Relaxed structures: Pm-3m Ni3Si(110) on I-42d AgGaS2(101)

6 cells of Ni3Si(110) on 3 of AgGaS2(101), with [2-2-1] along [1-3-1]; the film is strained by +1.6% and −1.5% in the plane and +0.1% along its normal. The learned potential PET-MAD placed the film on the substrate, for up to three pairs of terminations. DFT then relaxed up to 6 Å on each side of the interface, with the rest of the substrate held and the rest of the film rigid, and the same atoms of each slab alone.

The interface (30 Ag, 30 Ga, 90 Ni, 60 S and 30 Si atoms), relaxed in r2SCAN+rVV10:
240
Lattice="8.6019 5.9002 0 -8.6019 5.9002 0 0 0 50.4" pbc="T T F"
S -4.865 5.686 7.208
S 0.87 5.686 7.208
S 6.604 5.686 7.208
Ag -3.048 4.28 7.668
Ag 2.686 4.28 7.668
Ag -0.181 10.181 7.668
Ag -0.281 1.109 8.452
Ag -3.148 7.009 8.452
Ag 2.586 7.009 8.452
S -1.318 3.369 8.982
S 4.417 3.369 8.982
S 1.549 9.27 8.982
Ga -5.654 5.209 9.246
Ga 0.08 5.209 9.246
Ga 5.815 5.209 9.246
S -6.923 6.991 9.973
S -1.188 6.991 9.973
S 4.547 6.991 9.973
Ga -2.871 2.936 10.626
Ga 2.863 2.936 10.626
Ga -0.004 8.836 10.626
S -4.309 4.65 11.042
S 1.426 4.65 11.042
S -1.441 10.55 11.042
Ag 0.019 0.664 11.847
Ag -2.848 6.564 11.847
Ag 2.886 6.564 11.847
S -1.651 2.476 12.49
S -4.518 8.376 12.49
S 1.216 8.376 12.49
Ag -5.735 4.3 13.116
Ag 0 4.3 13.116
Ag 5.735 4.3 13.116
S -7.168 6.229 13.932
S -1.434 6.229 13.932
S 4.301 6.229 13.932
Ga -2.867 2.046 14.369
Ga 2.867 2.046 14.369
Ga 0 7.947 14.369
S -4.084 3.87 14.995
S 1.651 3.87 14.995
S -1.216 9.77 14.995
Ga -2.867 5.693 15.622
Ga 2.867 5.693 15.622
Ga 0 11.593 15.622
S -1.434 1.511 16.059
S -4.301 7.411 16.059
S 1.434 7.411 16.059
Ag 0 3.44 16.875
Ag -2.867 9.34 16.875
Ag 2.867 9.34 16.875
S -7.386 5.263 17.502
S -1.651 5.263 17.502
S 4.084 5.263 17.502
Ag -5.735 7.087 18.128
Ag 0 7.087 18.128
Ag 5.735 7.087 18.128
S -4.301 3.115 18.944
S 1.434 3.115 18.944
S -1.434 9.015 18.944
Ga -2.867 4.833 19.381
Ga 2.867 4.833 19.381
Ga 0 10.733 19.381
S -4.084 6.657 20.007
S 1.651 6.657 20.007
S 7.386 6.657 20.007
Ga 0 2.58 20.634
Ga -2.867 8.48 20.634
Ga 2.867 8.48 20.634
S -1.434 4.298 21.071
S 4.301 4.298 21.071
S 1.434 10.198 21.071
Ag -5.735 6.227 21.887
Ag 0 6.227 21.887
Ag 5.735 6.227 21.887
S 1.216 2.15 22.513
S -1.651 8.05 22.513
S 4.084 8.05 22.513
Ag -2.867 3.973 23.14
Ag 2.867 3.973 23.14
Ag 0 9.873 23.14
S -4.301 5.902 23.956
S 1.434 5.902 23.956
S 7.168 5.902 23.956
Ga 0 1.72 24.393
Ga -2.867 7.62 24.393
Ga 2.867 7.62 24.393
S -1.217 3.543 25.019
S 4.518 3.543 25.019
S 1.651 9.443 25.019
Ga -5.735 5.367 25.646
Ga 0 5.367 25.646
Ga 5.735 5.367 25.646
S 1.409 1.148 26.094
S -1.5 7.005 26.14
S 4.335 7.119 26.069
Ag -0.173 9.031 26.742
Ag 2.736 3.166 26.822
Ag -2.837 3.166 27.025
S 1.207 5.01 27.527
S 6.955 5.024 27.491
S -4.474 5.053 27.537
Ag 3.024 6.722 28.197
Ag 0.248 0.742 28.283
Ag -2.474 6.595 28.546
S -4.243 8.444 28.65
S 1.543 8.735 28.662
S -1.366 2.564 29.036
Ga 5.504 4.419 29.124
Ga 0.076 4.256 29.378
Ga -5.725 4.537 29.38
S 4.628 6.298 30.092
S -6.919 6.304 30.366
S -0.968 5.95 30.494
S 1.952 3.898 30.645
Ga 0.457 8.414 30.587
S -1.629 9.493 30.636
Ga -5.048 8.028 30.8
Ga -1.887 1.319 31.009
S -4.095 4.591 31.103
Ni 0.272 0.761 32.141
Ni -6.003 4.911 32.173
Ni -2.95 3.091 32.322
Ni 2.906 4.906 32.316
Ni 0.05 6.792 32.258
Ni 4.424 6.752 32.27
Ni -2.806 8.767 32.308
Ni -1.404 10.768 32.347
Ni -1.372 4.911 32.405
Ni -4.146 6.593 32.394
Ni 1.419 2.889 32.466
Ni 1.424 8.715 32.608
Ni 3.671 2.842 33.441
Ni 6.641 6.983 33.392
Si -0.654 2.97 33.482
Si 5.116 4.861 33.469
Si 2.299 6.829 33.488
Si -0.679 8.839 33.537
Ni 3.647 8.833 33.545
Ni 0.831 4.904 33.628
Si -6.322 6.835 33.551
Si -3.384 4.911 33.733
Ni -2.002 6.885 33.657
Ni 0.75 10.745 33.664
Ni 0.13 1.021 34.671
Ni -5.566 4.943 34.673
Ni 3.047 4.882 34.709
Ni 0.203 6.946 34.686
Ni 4.473 6.852 34.687
Ni -2.736 2.934 34.777
Ni 1.584 2.935 34.812
Ni -1.272 4.91 34.812
Ni 7.205 4.985 34.759
Ni -4.167 6.901 34.811
Ni -2.79 8.881 34.751
Ni 1.628 8.896 34.923
Ni -0.612 8.864 35.946
Ni -0.583 2.934 35.982
Si 3.702 2.939 35.962
Ni -3.456 4.908 36.033
Si 0.863 4.91 35.985
Ni 5.12 4.916 36.005
Ni -6.344 6.851 35.977
Si -2.019 6.888 35.997
Ni 2.31 6.853 35.959
Si 6.577 6.885 35.957
Si 3.73 8.831 35.965
Si 0.815 10.823 35.999
Ni 0.112 0.964 37.174
Ni -2.734 2.935 37.212
Ni 1.556 2.925 37.223
Ni -5.635 4.873 37.165
Ni -1.299 4.903 37.218
Ni 2.98 4.896 37.19
Ni -4.198 6.866 37.228
Ni 0.111 6.861 37.153
Ni 4.425 6.888 37.183
Ni -2.75 8.831 37.198
Ni -1.317 10.805 37.203
Ni 1.53 8.802 37.265
Si -0.592 2.941 38.422
Ni 3.709 2.941 38.422
Si -3.459 4.908 38.422
Ni 0.842 4.908 38.422
Si 5.143 4.908 38.422
Si -6.327 6.875 38.422
Ni -2.025 6.875 38.422
Si 2.275 6.875 38.422
Ni 6.576 6.875 38.422
Si -0.592 8.841 38.422
Ni 3.709 8.842 38.422
Ni 0.842 10.808 38.422
Ni 0.124 0.97 39.642
Ni -2.744 2.937 39.642
Ni 1.561 2.946 39.64
Ni -5.611 4.904 39.642
Ni -1.307 4.912 39.64
Ni 2.991 4.904 39.642
Ni -4.174 6.879 39.64
Ni 0.123 6.87 39.642
Ni 4.428 6.879 39.64
Ni -2.744 8.837 39.642
Ni 1.56 8.846 39.64
Ni -1.307 10.812 39.64
Ni -0.59 2.942 40.814
Ni -3.458 4.909 40.814
Ni 5.144 4.909 40.814
Ni -6.325 6.876 40.814
Ni 2.277 6.876 40.814
Ni -0.59 8.842 40.814
Si 3.708 2.942 40.865
Si 0.841 4.909 40.865
Si -2.026 6.876 40.865
Si 6.575 6.876 40.865
Si 3.708 8.843 40.865
Si 0.841 10.809 40.865
Ni 0.134 0.984 42.121
Ni 1.557 2.937 42.12
Ni -2.734 2.951 42.121
Ni -5.601 4.917 42.121
Ni -1.31 4.904 42.12
Ni 3.001 4.917 42.121
Ni -4.178 6.87 42.12
Ni 0.133 6.884 42.121
Ni 4.424 6.87 42.12
Ni 1.557 8.837 42.12
Ni -2.734 8.851 42.121
Ni -1.31 10.804 42.12
Si -0.589 2.945 43.129
Si -3.456 4.911 43.129
Si 5.146 4.911 43.129
Si -6.323 6.878 43.129
Si 2.279 6.878 43.129
Si -0.589 8.845 43.129
Ni 3.713 2.944 43.226
Ni 0.846 4.911 43.226
Ni -2.022 6.877 43.226
Ni 6.58 6.877 43.226
Ni 3.713 8.844 43.226
Ni 0.846 10.811 43.226

The strained slab of Pm-3m Ni3Si(110) alone (90 Ni and 30 Si atoms), relaxed in r2SCAN+rVV10:
120
Lattice="8.6019 5.9002 0 -8.6019 5.9002 0 0 0 24" pbc="T T F"
Ni 0.129 0.995 6.591
Ni 1.558 2.918 6.59
Ni -2.738 2.962 6.591
Ni -5.605 4.929 6.591
Ni -1.309 4.885 6.59
Ni 2.997 4.929 6.591
Ni -4.177 6.851 6.59
Ni 0.129 6.895 6.591
Ni 4.425 6.852 6.59
Ni 1.558 8.818 6.59
Ni -2.738 8.862 6.591
Ni -1.309 10.785 6.59
Si -0.591 2.939 7.652
Ni 3.71 2.939 7.72
Si -3.458 4.906 7.652
Ni 0.843 4.906 7.72
Si 5.144 4.906 7.652
Si -6.325 6.873 7.652
Ni -2.025 6.872 7.72
Si 2.277 6.873 7.652
Ni 6.577 6.872 7.72
Si -0.591 8.839 7.652
Ni 3.71 8.839 7.72
Ni 0.843 10.806 7.72
Ni 0.125 0.969 8.952
Ni -2.743 2.936 8.952
Ni 1.56 2.941 8.951
Ni -5.61 4.902 8.952
Ni -1.308 4.908 8.951
Ni 2.992 4.902 8.952
Ni -4.175 6.874 8.951
Ni 0.125 6.869 8.952
Ni 4.427 6.874 8.951
Ni -2.743 8.836 8.952
Ni 1.56 8.841 8.951
Ni -1.308 10.808 8.951
Ni -0.592 2.938 10.142
Si 3.71 2.938 10.148
Ni -3.459 4.905 10.142
Si 0.842 4.905 10.148
Ni 5.143 4.905 10.142
Ni -6.326 6.872 10.142
Si -2.025 6.872 10.148
Ni 2.276 6.872 10.142
Si 6.577 6.872 10.148
Ni -0.592 8.838 10.142
Si 3.71 8.838 10.148
Si 0.842 10.805 10.148
Ni 0.124 0.97 11.376
Ni -2.743 2.937 11.376
Ni 1.559 2.939 11.375
Ni -5.61 4.903 11.376
Ni -1.308 4.906 11.375
Ni 2.992 4.903 11.376
Ni -4.175 6.873 11.375
Ni 0.124 6.87 11.376
Ni 4.427 6.873 11.375
Ni -2.743 8.837 11.376
Ni 1.559 8.839 11.375
Ni -1.308 10.806 11.375
Si -0.592 2.938 12.59
Ni 3.709 2.938 12.59
Si -3.459 4.904 12.59
Ni 0.842 4.904 12.59
Si 5.143 4.904 12.59
Si -6.327 6.871 12.59
Ni -2.026 6.871 12.59
Si 2.275 6.871 12.59
Ni 6.576 6.871 12.59
Si -0.592 8.838 12.59
Ni 3.709 8.838 12.59
Ni 0.842 10.804 12.59
Ni 0.123 0.966 13.81
Ni -2.744 2.933 13.81
Ni 1.56 2.942 13.807
Ni -5.611 4.9 13.81
Ni -1.307 4.908 13.807
Ni 2.991 4.9 13.81
Ni -4.174 6.875 13.807
Ni 0.123 6.866 13.81
Ni 4.428 6.875 13.807
Ni -2.744 8.833 13.81
Ni 1.56 8.842 13.807
Ni -1.307 10.809 13.807
Ni -0.59 2.938 14.981
Si 3.708 2.939 15.032
Ni -3.458 4.905 14.981
Si 0.841 4.905 15.032
Ni 5.144 4.905 14.981
Ni -6.325 6.872 14.981
Si -2.027 6.872 15.032
Ni 2.277 6.872 14.981
Si 6.575 6.872 15.032
Ni -0.59 8.839 14.981
Si 3.708 8.839 15.032
Si 0.841 10.806 15.032
Ni 0.133 0.98 16.289
Ni -2.734 2.947 16.289
Ni 1.557 2.933 16.288
Ni -5.601 4.914 16.289
Ni -1.31 4.9 16.288
Ni 3.001 4.914 16.289
Ni -4.178 6.867 16.288
Ni 0.133 6.88 16.289
Ni 4.424 6.867 16.288
Ni -2.734 8.847 16.289
Ni 1.557 8.834 16.288
Ni -1.311 10.8 16.288
Si -0.589 2.941 17.297
Si -3.456 4.908 17.297
Si 5.146 4.908 17.297
Si -6.324 6.874 17.297
Si 2.278 6.874 17.297
Si -0.589 8.841 17.297
Ni 3.713 2.94 17.394
Ni 0.845 4.907 17.394
Ni -2.022 6.874 17.394
Ni 6.58 6.874 17.394
Ni 3.713 8.84 17.394
Ni 0.846 10.807 17.394

The interface (30 Ag, 30 Ga, 90 Ni, 60 S and 30 Si atoms), relaxed in r2SCAN+rVV10:
240
Lattice="8.6019 5.9002 0 -8.6019 5.9002 0 0 0 50.4" pbc="T T F"
S -1.351 3.413 7.099
S 4.384 3.413 7.099
S 1.516 9.313 7.099
S 1.589 1.16 7.895
S -1.278 7.06 7.895
S 4.456 7.06 7.895
Ga -6.075 5.062 8.11
Ga -0.341 5.062 8.11
Ga 5.394 5.062 8.11
Ga -2.862 2.864 8.665
Ga 2.873 2.864 8.665
Ga 0.006 8.764 8.665
S -4.18 4.713 9.225
S 1.555 4.713 9.225
S -1.312 10.613 9.225
Ag 0.126 0.816 9.934
Ag -2.741 6.716 9.934
Ag 2.994 6.716 9.934
S -1.677 2.475 10.604
S -4.544 8.375 10.604
S 1.191 8.375 10.604
Ag -5.741 4.291 11.198
Ag -0.007 4.291 11.198
Ag 5.728 4.291 11.198
S -7.168 6.229 12.052
S -1.434 6.229 12.052
S 4.301 6.229 12.052
Ga -2.867 2.046 12.489
Ga 2.867 2.046 12.489
Ga 0 7.947 12.489
S -4.084 3.87 13.115
S 1.651 3.87 13.115
S -1.216 9.77 13.115
Ga -2.867 5.693 13.742
Ga 2.867 5.693 13.742
Ga 0 11.593 13.742
S -1.434 1.511 14.178
S -4.301 7.411 14.178
S 1.434 7.411 14.178
Ag 0 3.44 14.995
Ag -2.867 9.34 14.995
Ag 2.867 9.34 14.995
S -7.386 5.263 15.621
S -1.651 5.263 15.621
S 4.084 5.263 15.621
Ag -5.735 7.087 16.248
Ag 0 7.087 16.248
Ag 5.735 7.087 16.248
S -4.301 3.115 17.064
S 1.434 3.115 17.064
S -1.434 9.015 17.064
Ga -2.867 4.833 17.501
Ga 2.867 4.833 17.501
Ga 0 10.733 17.501
S -4.084 6.657 18.127
S 1.651 6.657 18.127
S 7.386 6.657 18.127
Ga 0 2.58 18.754
Ga -2.867 8.48 18.754
Ga 2.867 8.48 18.754
S -1.434 4.298 19.19
S 4.301 4.298 19.19
S 1.434 10.198 19.19
Ag -5.735 6.227 20.007
Ag 0 6.227 20.007
Ag 5.735 6.227 20.007
S 1.216 2.15 20.633
S -1.651 8.05 20.633
S 4.084 8.05 20.633
Ag -2.867 3.973 21.26
Ag 2.867 3.973 21.26
Ag 0 9.873 21.26
S -4.301 5.902 22.076
S 1.434 5.902 22.076
S 7.168 5.902 22.076
Ga 0 1.72 22.513
Ga -2.867 7.62 22.513
Ga 2.867 7.62 22.513
S -1.217 3.543 23.139
S 4.518 3.543 23.139
S 1.651 9.443 23.139
Ga -5.735 5.367 23.766
Ga 0 5.367 23.766
Ga 5.735 5.367 23.766
S 1.434 1.184 24.202
S -1.434 7.085 24.202
S 4.301 7.085 24.202
Ag -2.867 3.113 25.019
Ag 2.867 3.113 25.019
Ag 0 9.014 25.019
S -4.518 4.937 25.645
S 1.216 4.937 25.645
S 6.951 4.937 25.645
Ag 0.005 0.834 26.237
Ag -2.636 6.56 26.4
Ag 3.057 6.609 26.368
S -4.133 8.552 26.976
S -1.431 2.726 27.08
S 1.496 8.548 27.064
Ga -5.702 4.391 27.504
Ga -0.01 4.458 27.497
Ga 5.745 4.474 27.534
S -6.976 6.21 28.073
S 4.481 6.184 28.408
S -1.137 6.218 28.451
Ga 2.965 2.096 28.577
Ga -2.886 2.174 28.781
Ga 0.114 8.138 28.828
S 1.747 4.019 28.885
S -4.095 4.074 29.102
S -1.318 9.91 29.148
Ag -8.244 5.955 30.317
S -1.557 1.74 30.607
S -4.838 7.336 30.643
Ag -1.378 4.998 30.689
Ag 3.166 5.172 30.807
Ag 1.135 2.809 30.943
Ag -5.759 4.574 30.875
S 1.05 8.297 30.946
Ag -2.717 8.854 30.898
Ni 3.614 2.83 32.347
Ni -1.046 2.968 32.322
Ni -6.334 6.753 32.301
Ni 6.406 6.751 32.446
Ni 1.912 6.868 32.396
Ni -0.564 8.585 32.43
Ni -3.515 4.723 32.471
Ni 0.595 4.766 32.54
Ni 5.062 4.858 32.517
Ni -2.146 6.701 32.517
Ni 3.562 8.622 32.546
Ni 0.777 10.546 32.489
Ni 0.049 0.891 33.503
Ni 2.849 4.836 33.543
Si -1.352 10.656 33.506
Si 1.472 2.829 33.571
Ni -5.675 4.818 33.636
Si 4.248 6.735 33.587
Si -4.259 6.763 33.628
Ni -2.816 8.747 33.605
Si -1.464 4.811 33.664
Ni -2.929 2.758 33.757
Ni -0.029 6.719 33.78
Si 1.483 8.737 33.776
Ni -0.662 2.848 34.759
Ni 3.583 2.839 34.8
Ni 6.525 6.702 34.827
Ni -6.444 6.788 34.793
Ni 2.198 6.774 34.85
Ni -3.56 4.812 34.866
Ni 0.8 4.794 34.916
Ni 5.018 4.784 34.878
Ni -2.165 6.806 34.914
Ni -0.708 8.763 34.857
Ni 3.576 8.769 34.924
Ni 0.732 10.736 34.87
Si 0.012 0.879 36.019
Si 2.904 4.796 36.038
Si -2.825 2.82 36.08
Ni 1.451 2.817 36.071
Si -5.734 4.816 36.07
Ni -1.401 4.797 36.059
Ni -4.313 6.772 36.068
Si 0.018 6.765 36.105
Ni 4.346 6.78 36.053
Si -2.868 8.744 36.063
Ni 1.427 8.732 36.113
Ni -1.424 10.689 36.077
Ni -0.705 2.824 37.265
Ni 3.6 2.842 37.279
Ni -3.571 4.791 37.285
Ni 0.732 4.787 37.316
Ni 5.03 4.809 37.301
Ni 2.177 6.75 37.288
Ni -6.445 6.762 37.282
Ni -2.147 6.756 37.311
Ni 6.477 6.767 37.285
Ni -0.717 8.727 37.3
Ni 3.6 8.727 37.315
Ni 0.722 10.708 37.301
Ni 0.016 0.867 38.511
Ni -2.851 2.834 38.511
Si 1.45 2.834 38.511
Ni -5.718 4.801 38.511
Si -1.417 4.801 38.511
Ni 2.884 4.801 38.511
Si -4.285 6.767 38.511
Ni 0.016 6.767 38.511
Si 4.317 6.767 38.511
Ni -2.851 8.734 38.511
Si 1.45 8.734 38.511
Si -1.417 10.701 38.511
Ni -0.702 2.829 39.731
Ni 3.602 2.838 39.729
Ni -3.569 4.796 39.731
Ni 0.735 4.805 39.729
Ni 5.033 4.796 39.731
Ni -6.437 6.763 39.731
Ni -2.132 6.771 39.729
Ni 2.166 6.763 39.731
Ni 6.47 6.771 39.729
Ni -0.702 8.729 39.731
Ni 3.602 8.738 39.729
Ni 0.735 10.705 39.729
Ni 1.452 2.835 40.903
Ni -1.416 4.802 40.903
Ni -4.283 6.768 40.903
Ni 4.319 6.768 40.903
Ni 1.452 8.735 40.903
Ni -1.416 10.702 40.903
Si 0.016 0.868 40.954
Si -2.852 2.835 40.954
Si -5.719 4.802 40.954
Si 2.883 4.802 40.954
Si 0.015 6.769 40.954
Si -2.852 8.735 40.954
Ni -0.692 2.843 42.211
Ni 3.599 2.83 42.209
Ni -3.559 4.81 42.211
Ni 0.732 4.796 42.209
Ni 5.043 4.81 42.211
Ni -6.427 6.777 42.211
Ni -2.136 6.763 42.209
Ni 2.175 6.777 42.211
Ni 6.466 6.763 42.209
Ni -0.692 8.743 42.211
Ni 3.599 8.73 42.209
Ni 0.732 10.697 42.209
Si 1.453 2.837 43.219
Si -1.414 4.804 43.219
Si -4.281 6.771 43.219
Si 4.32 6.771 43.219
Si 1.453 8.737 43.219
Si -1.414 10.704 43.219
Ni 0.02 0.87 43.315
Ni -2.847 2.837 43.315
Ni -5.714 4.803 43.315
Ni 2.888 4.803 43.315
Ni 0.02 6.77 43.315
Ni -2.847 8.737 43.315

The interface (30 Ag, 30 Ga, 90 Ni, 60 S and 30 Si atoms), relaxed in r2SCAN+rVV10:
240
Lattice="8.6019 5.9002 0 -8.6019 5.9002 0 0 0 50.4" pbc="T T F"
S -1.351 3.413 6.874
S 4.384 3.413 6.874
S 1.516 9.313 6.874
S 1.589 1.16 7.67
S -1.278 7.06 7.67
S 4.456 7.06 7.67
Ga -6.075 5.062 7.885
Ga -0.341 5.062 7.885
Ga 5.394 5.062 7.885
Ga -2.862 2.864 8.44
Ga 2.873 2.864 8.44
Ga 0.006 8.764 8.44
S -4.18 4.713 9
S 1.555 4.713 9
S -1.312 10.613 9
Ag 0.126 0.816 9.709
Ag -2.741 6.716 9.709
Ag 2.994 6.716 9.709
S -1.677 2.475 10.379
S -4.544 8.375 10.379
S 1.191 8.375 10.379
Ag -5.741 4.291 10.973
Ag -0.007 4.291 10.973
Ag 5.728 4.291 10.973
S -7.168 6.229 11.827
S -1.434 6.229 11.827
S 4.301 6.229 11.827
Ga -2.867 2.046 12.264
Ga 2.867 2.046 12.264
Ga 0 7.947 12.264
S -4.084 3.87 12.89
S 1.651 3.87 12.89
S -1.216 9.77 12.89
Ga -2.867 5.693 13.517
Ga 2.867 5.693 13.517
Ga 0 11.593 13.517
S -1.434 1.511 13.953
S -4.301 7.411 13.953
S 1.434 7.411 13.953
Ag 0 3.44 14.77
Ag -2.867 9.34 14.77
Ag 2.867 9.34 14.77
S -7.386 5.263 15.396
S -1.651 5.263 15.396
S 4.084 5.263 15.396
Ag -5.735 7.087 16.023
Ag 0 7.087 16.023
Ag 5.735 7.087 16.023
S -4.301 3.115 16.839
S 1.434 3.115 16.839
S -1.434 9.015 16.839
Ga -2.867 4.833 17.276
Ga 2.867 4.833 17.276
Ga 0 10.733 17.276
S -4.084 6.657 17.902
S 1.651 6.657 17.902
S 7.386 6.657 17.902
Ga 0 2.58 18.529
Ga -2.867 8.48 18.529
Ga 2.867 8.48 18.529
S -1.434 4.298 18.965
S 4.301 4.298 18.965
S 1.434 10.198 18.965
Ag -5.735 6.227 19.782
Ag 0 6.227 19.782
Ag 5.735 6.227 19.782
S 1.216 2.15 20.408
S -1.651 8.05 20.408
S 4.084 8.05 20.408
Ag -2.867 3.973 21.035
Ag 2.867 3.973 21.035
Ag 0 9.873 21.035
S -4.301 5.902 21.851
S 1.434 5.902 21.851
S 7.168 5.902 21.851
Ga 0 1.72 22.288
Ga -2.867 7.62 22.288
Ga 2.867 7.62 22.288
S -1.217 3.543 22.914
S 4.518 3.543 22.914
S 1.651 9.443 22.914
Ga -5.735 5.367 23.54
Ga 0 5.367 23.54
Ga 5.735 5.367 23.54
S 1.434 1.184 23.977
S -1.434 7.085 23.977
S 4.301 7.085 23.977
Ag -2.867 3.113 24.793
Ag 2.867 3.113 24.793
Ag 0 9.014 24.793
S -4.518 4.937 25.42
S 1.216 4.937 25.42
S 6.951 4.937 25.42
Ag 0.15 0.713 26.11
Ag 3.002 6.642 26.1
Ag -2.642 6.541 26.152
S -4.121 8.553 26.699
S 1.472 8.605 26.678
S -1.369 2.658 26.801
Ga -5.738 4.402 27.287
Ga -0.023 4.442 27.251
Ga 5.83 4.417 27.37
S 4.466 6.111 28.04
S -7.022 6.132 28.132
S -1.153 6.204 28.179
Ga 2.955 2.029 28.258
Ga -2.934 2.137 28.405
Ga 0.15 8.09 28.495
S 1.737 3.962 28.66
S -4.024 4.098 28.774
S -1.206 9.834 29.144
S 1.979 7.92 29.742
S -4.462 7.669 30.161
S -1.875 1.41 30.286
Ag -1.872 5.2 30.436
Ag 2.69 5.579 30.523
Ag 0.398 3.478 30.599
Ag 5.098 4.005 30.604
Ag -7.817 6.093 30.852
Ag -5.236 4.099 31.016
Ni -0.945 10.053 31.561
Ni 2.553 2.245 31.656
Ni 5.275 6.444 31.684
Ni -3.895 6.299 31.761
Ni 1.924 7.902 31.838
Ni -1.724 2.869 31.853
Ni 1.657 4.45 32.773
Ni -1.37 6.458 32.779
Ni 7.436 6.493 32.777
Ni 1.476 10.291 32.789
Si 0.296 2.474 32.93
Si -2.805 4.551 32.875
Si 3.128 6.385 32.94
Si 0.009 8.391 32.866
Ni 4.472 8.414 32.857
Ni -4.044 8.494 32.887
Si 5.883 4.529 32.959
Si -5.74 6.381 32.998
Ni -0.615 4.411 33.862
Ni -4.888 4.507 33.927
Ni 0.853 6.441 33.922
Ni -7.742 6.415 34.046
Ni -1.976 8.405 34.028
Ni -0.612 10.388 34.007
Ni 2.323 2.498 34.063
Ni 3.722 4.468 34.059
Ni 5.164 6.41 34.067
Ni -3.459 6.477 34.094
Ni 2.318 8.412 34.105
Ni -2.026 2.448 34.156
Si 1.538 4.487 35.228
Si -1.28 6.421 35.226
Ni 0.145 2.512 35.283
Ni 5.866 4.448 35.31
Ni -2.738 4.462 35.251
Ni -5.616 6.406 35.323
Ni 2.979 6.416 35.295
Si 7.312 6.431 35.281
Si -4.162 8.397 35.297
Ni 0.145 8.395 35.254
Si 4.427 8.406 35.273
Si 1.565 10.35 35.269
Ni -0.581 4.492 36.421
Ni -2.003 2.525 36.549
Ni 2.29 2.517 36.485
Ni -4.881 4.441 36.469
Ni 3.723 4.475 36.519
Ni -7.759 6.441 36.512
Ni -3.442 6.421 36.499
Ni 0.837 6.434 36.474
Ni 5.161 6.455 36.481
Ni -2.001 8.387 36.499
Ni 2.279 8.392 36.51
Ni -0.568 10.368 36.467
Si 0.133 2.496 37.717
Si -2.734 4.463 37.717
Ni 1.567 4.463 37.717
Si 5.868 4.463 37.717
Si -5.602 6.429 37.717
Ni -1.301 6.429 37.717
Si 3 6.429 37.717
Ni 7.301 6.429 37.717
Ni -4.168 8.396 37.717
Si 0.133 8.396 37.717
Ni 4.434 8.396 37.717
Ni 1.567 10.363 37.717
Ni 2.272 2.481 38.905
Ni -0.595 4.447 38.905
Ni -3.462 6.414 38.905
Ni 5.14 6.414 38.905
Ni 2.272 8.381 38.905
Ni -0.595 10.348 38.905
Ni -2.031 2.478 38.961
Ni -4.898 4.444 38.961
Ni 3.704 4.444 38.961
Ni -7.766 6.411 38.961
Ni 0.836 6.411 38.961
Ni -2.031 8.378 38.961
Ni 0.129 2.488 40.136
Ni -2.739 4.454 40.136
Ni 5.863 4.454 40.136
Ni -5.606 6.421 40.136
Ni 2.996 6.421 40.136
Ni 0.129 8.388 40.136
Si 1.569 4.475 40.158
Si -1.299 6.441 40.158
Si 7.303 6.441 40.158
Si -4.166 8.408 40.158
Si 4.436 8.408 40.158
Si 1.569 10.375 40.158
Ni 2.328 2.557 41.297
Ni -0.539 4.524 41.297
Ni -3.407 6.491 41.297
Ni 5.195 6.49 41.297
Ni 2.328 8.457 41.297
Ni -0.54 10.424 41.297
Ni -1.979 2.537 41.473
Ni -4.846 4.503 41.473
Ni 3.756 4.503 41.473
Ni -7.713 6.47 41.473
Ni 0.888 6.47 41.473
Ni -1.979 8.437 41.473
Si 0.104 2.458 42.492
Si -2.764 4.424 42.492
Si 5.838 4.424 42.492
Si -5.631 6.391 42.492
Si 2.971 6.391 42.492
Si 0.104 8.358 42.492
Ni 1.546 4.44 42.595
Ni -1.321 6.406 42.595
Ni 7.281 6.406 42.595
Ni -4.189 8.373 42.595
Ni 4.413 8.373 42.595
Ni 1.546 10.34 42.595
Ni 2.021 2.163 43.571
Ni -0.847 4.13 43.571
Ni -3.714 6.096 43.571
Ni 4.888 6.096 43.571
Ni 2.021 8.063 43.571
Ni -0.847 10.03 43.571
